Relaxed structures from a DFT study of Si3Ge (P-4m2) with Al on 3.12% of the Ge sites (3.8×10²⁰ cm⁻³); ordered alloy, periodic array of neutral dopants, at the undoped r2SCAN lattice

They can include metastable forms, forms that only their symmetry keeps from distorting, and reference structures, such as a clean host or a free molecule. Many lattices were held, and may come from another functional.

A doped cell (1 Al, 31 Ge and 96 Si atoms), relaxed in r2SCAN on the undoped crystal's lattice:
128
Lattice="7.7711 7.7711 10.9852 7.7711 -7.7711 -10.9852 -7.7711 7.7711 -10.9852" pbc="T T T"
Si 1.943 0 -17.886
Ge 0 0 -16.481
Ge 3.882 0 -16.476
Si 3.887 -1.945 -15.075
Si 0 1.943 -15.077
Si 3.887 1.945 -15.075
Si 1.943 -1.944 -13.732
Si -1.943 1.944 -13.732
Si 1.943 1.944 -13.732
Si 5.834 -3.893 -12.387
Si 1.944 0 -12.388
Si 5.832 0 -12.39
Si -1.944 3.886 -12.385
Si 1.944 3.886 -12.385
Si 5.834 3.893 -12.387
Ge 3.89 -3.89 -10.985
Ge 7.771 -3.885 -10.971
Ge 0 0 -10.985
Ge 3.889 0 -10.987
Ge 7.771 0 -10.982
Ge -3.89 3.89 -10.985
Ge 0 3.889 -10.983
Ge 3.89 3.89 -10.985
Ge 7.771 3.885 -10.971
Si 7.771 -5.818 -9.566
Si 3.886 -1.944 -9.585
Si 7.771 -1.938 -9.586
Si 0 1.944 -9.582
Si 3.886 1.944 -9.585
Si 7.771 1.938 -9.586
Si -3.893 5.834 -9.583
Si 0 5.832 -9.58
Si 3.893 5.834 -9.583
Si 7.771 5.818 -9.566
Si 5.836 -5.817 -8.234
Si 9.706 -5.817 -8.234
Si 1.944 -1.943 -8.239
Si 5.828 -1.943 -8.239
Si -1.944 1.943 -8.239
Si 1.944 1.943 -8.239
Si 5.828 1.943 -8.239
Si -1.947 5.829 -8.241
Si 1.947 5.829 -8.241
Si 5.836 5.817 -8.234
Si 9.706 5.817 -8.234
Si 5.821 -3.885 -6.892
Si 9.721 -3.885 -6.892
Si 1.943 0 -6.894
Si 5.826 0 -6.895
Si 9.716 0 -6.895
Si -1.945 3.887 -6.895
Si 1.945 3.887 -6.895
Si 5.821 3.885 -6.892
Si 9.721 3.885 -6.892
Si -1.945 7.771 -6.895
Si 1.945 7.771 -6.895
Si 5.829 7.771 -6.9
Ge 3.888 -3.883 -5.493
Ge 7.771 -3.886 -5.498
Ge 11.654 -3.883 -5.493
Ge 0 0 -5.49
Ge 3.885 0 -5.488
Ge 7.771 0 -5.493
Ge 11.657 0 -5.488
Ge 0 3.882 -5.494
Ge 3.888 3.883 -5.493
Ge 7.771 3.886 -5.498
Ge 11.654 3.883 -5.493
Ge 0 7.771 -5.493
Ge 3.889 7.771 -5.491
Si 3.886 -1.95 -4.093
Si 7.771 -1.945 -4.091
Si 11.656 -1.95 -4.093
Si 0 1.943 -4.085
Si 3.886 1.95 -4.093
Si 7.771 1.945 -4.091
Si 11.656 1.95 -4.093
Si 0 5.826 -4.091
Si 3.884 5.826 -4.09
Si 7.771 5.828 -4.092
Si 0 9.716 -4.091
Si 3.884 9.716 -4.09
Si 1.954 -1.935 -2.751
Si 13.588 -1.935 -2.751
Si 1.954 1.935 -2.751
Si 13.588 1.935 -2.751
Si 5.828 -1.943 -2.746
Si 9.714 -1.943 -2.746
Si 5.828 1.943 -2.746
Si 9.714 1.943 -2.746
Si -1.942 5.824 -2.744
Si 1.942 5.824 -2.744
Si 5.828 5.827 -2.746
Si -1.942 9.718 -2.744
Si 1.942 9.718 -2.744
Si 1.953 0 -1.419
Si 5.833 0 -1.399
Si 9.709 0 -1.399
Si 13.589 0 -1.419
Si 1.937 3.878 -1.402
Si 5.827 3.885 -1.4
Si 9.715 3.885 -1.4
Si 1.939 7.771 -1.405
Si 5.827 7.771 -1.403
Si 1.937 11.664 -1.402
Al 0 0 0
Ge 3.886 0 -0.014
Ge 7.771 0 -0.003
Ge 11.656 0 -0.014
Ge 3.882 3.882 0
Ge 7.771 3.882 0.002
Ge 3.882 7.771 -0.002
Si 3.878 1.937 1.402
Si 7.771 1.939 1.405
Si 11.664 1.937 1.402
Si 3.885 5.827 1.4
Si 7.771 5.827 1.403
Si 3.885 9.715 1.4
Si 5.824 1.942 2.744
Si 9.718 1.942 2.744
Si 1.943 5.828 2.746
Si 5.827 5.828 2.746
Si 1.943 9.714 2.746
Si 5.826 3.884 4.09
Si 9.716 3.884 4.09
Si 5.828 7.771 4.092
Ge 7.771 3.889 5.491
Si 7.771 5.829 6.9
